Relaxed structures from a DFT study of these cases:
- a (001) superlattice of perovskite SrTiO3 and BaTiO3; 3 and 1 cation planes in turn, stress-free
- perovskite BaTiO3; stress-free

They can include metastable forms, forms that only their symmetry keeps from distorting, and reference structures, such as a clean host or a free molecule. Many lattices were held, and may come from another functional. Learned potentials proposed many of the starting structures, and made any amorphous part.

A crystal, started in the perovskite structure (BaSr3Ti4O12), loosely relaxed in PBEsol with the lattice free:
{"group": "Pnc2", "cell": {"a": 15.631, "b": 5.541, "c": 5.551}, "sites": [["Ba", "2b", 0.5, 0, 0.0017], ["O", "2a", 0, 0, 0.4886], ["O", "2b", 0.5, 0, 0.4944], ["O", "4c", 0.124, 0.7331, 0.7234], ["O", "4c", 0.124, 0.232, 0.7583], ["O", "4c", 0.248, 0.5001, 0.9893], ["O", "4c", 0.3701, 0.2487, 0.2398], ["O", "4c", 0.3702, 0.7474, 0.2438], ["Sr", "2a", 0, 0, 0.0081], ["Sr", "4c", 0.2483, 0.0011, 0.0073], ["Ti", "4c", 0.124, 0.5012, 0.0115], ["Ti", "4c", 0.3716, 0.5001, 0.0093]]}

A crystal, started in the perovskite structure (BaSr3Ti4O12), relaxed in PBEsol with the lattice free:
{"group": "Pc", "cell": {"a": 15.68, "b": 5.535, "c": 5.541, "beta": 90.08}, "sites": [["Ba", "2a", 0.7492, 0.25, 0.5039], ["O", "2a", 0.0035, 0.245, 0.9942], ["O", "2a", 0.1261, 0.4838, 0.7284], ["O", "2a", 0.1291, 0.0165, 0.2608], ["O", "2a", 0.2513, 0.2566, 0.9934], ["O", "2a", 0.3739, 0.016, 0.7282], ["O", "2a", 0.377, 0.4836, 0.2607], ["O", "2a", 0.4992, 0.2447, 0.9936], ["O", "2a", 0.6206, 0.4986, 0.7436], ["O", "2a", 0.6224, 0.002, 0.2471], ["O", "2a", 0.7526, 0.2521, 0.9982], ["O", "2a", 0.8805, 0.0016, 0.7438], ["O", "2a", 0.8822, 0.4975, 0.2478], ["Sr", "2a", 0.0003, 0.2491, 0.5084], ["Sr", "2a", 0.2482, 0.25, 0.5098], ["Sr", "2a", 0.4966, 0.2507, 0.5093], ["Ti", "2a", 0.1237, 0.251, 0.0125], ["Ti", "2a", 0.3715, 0.2493, 0.0128], ["Ti", "2a", 0.6189, 0.2496, 0.0101], ["Ti", "2a", 0.8759, 0.2499, 0.0105]]}

A crystal, started in the perovskite structure (BaSr3Ti4O12), relaxed in r2SCAN+rVV10 with the lattice free:
{"group": "Cm", "cell": {"a": 5.549, "b": 5.545, "c": 15.711, "beta": 90.09}, "sites": [["Ba", "2a", 0.4961, 0.5, 0.2508], ["O", "2a", 0.0006, 0.5, 0.2471], ["O", "2a", 0.004, 0.5, 0.9962], ["O", "2a", 0.0041, 0.5, 0.5009], ["O", "2a", 0.0044, 0.5, 0.7485], ["O", "4b", 0.2532, 0.2493, 0.1181], ["O", "4b", 0.2534, 0.2495, 0.3791], ["O", "4b", 0.2536, 0.2497, 0.8722], ["O", "4b", 0.254, 0.2497, 0.6247], ["Sr", "2a", 0.4923, 0.5, 0.7518], ["Sr", "2a", 0.4927, 0.5, 0.9991], ["Sr", "2a", 0.4933, 0.5, 0.504], ["Ti", "2a", 0.4893, 0, 0.8763], ["Ti", "2a", 0.4894, 0, 0.6288], ["Ti", "2a", 0.4898, 0, 0.1239], ["Ti", "2a", 0.4909, 0, 0.3817]]}

A crystal, started in the perovskite structure (BaSr3Ti4O12), relaxed in LDA with the lattice free:
{"group": "Pc", "cell": {"a": 15.527, "b": 5.482, "c": 5.483, "beta": 90.01}, "sites": [["Ba", "2a", 0.7505, 0.2501, 0.5023], ["O", "2a", 0.0017, 0.2545, 0.9961], ["O", "2a", 0.1242, 0.0201, 0.2672], ["O", "2a", 0.1268, 0.4799, 0.727], ["O", "2a", 0.2497, 0.2443, 0.9956], ["O", "2a", 0.3722, 0.48, 0.267], ["O", "2a", 0.3748, 0.0203, 0.7268], ["O", "2a", 0.4976, 0.2544, 0.9967], ["O", "2a", 0.6188, 0.0028, 0.2509], ["O", "2a", 0.6203, 0.4972, 0.7453], ["O", "2a", 0.7491, 0.2482, 0.9992], ["O", "2a", 0.8787, 0.4974, 0.2507], ["O", "2a", 0.8803, 0.0026, 0.7454], ["Sr", "2a", 0.0025, 0.2495, 0.5065], ["Sr", "2a", 0.2509, 0.2498, 0.5067], ["Sr", "2a", 0.4992, 0.2508, 0.5047], ["Ti", "2a", 0.1273, 0.2507, 0.0092], ["Ti", "2a", 0.3752, 0.2491, 0.0083], ["Ti", "2a", 0.6229, 0.2501, 0.0053], ["Ti", "2a", 0.8798, 0.2503, 0.006]]}
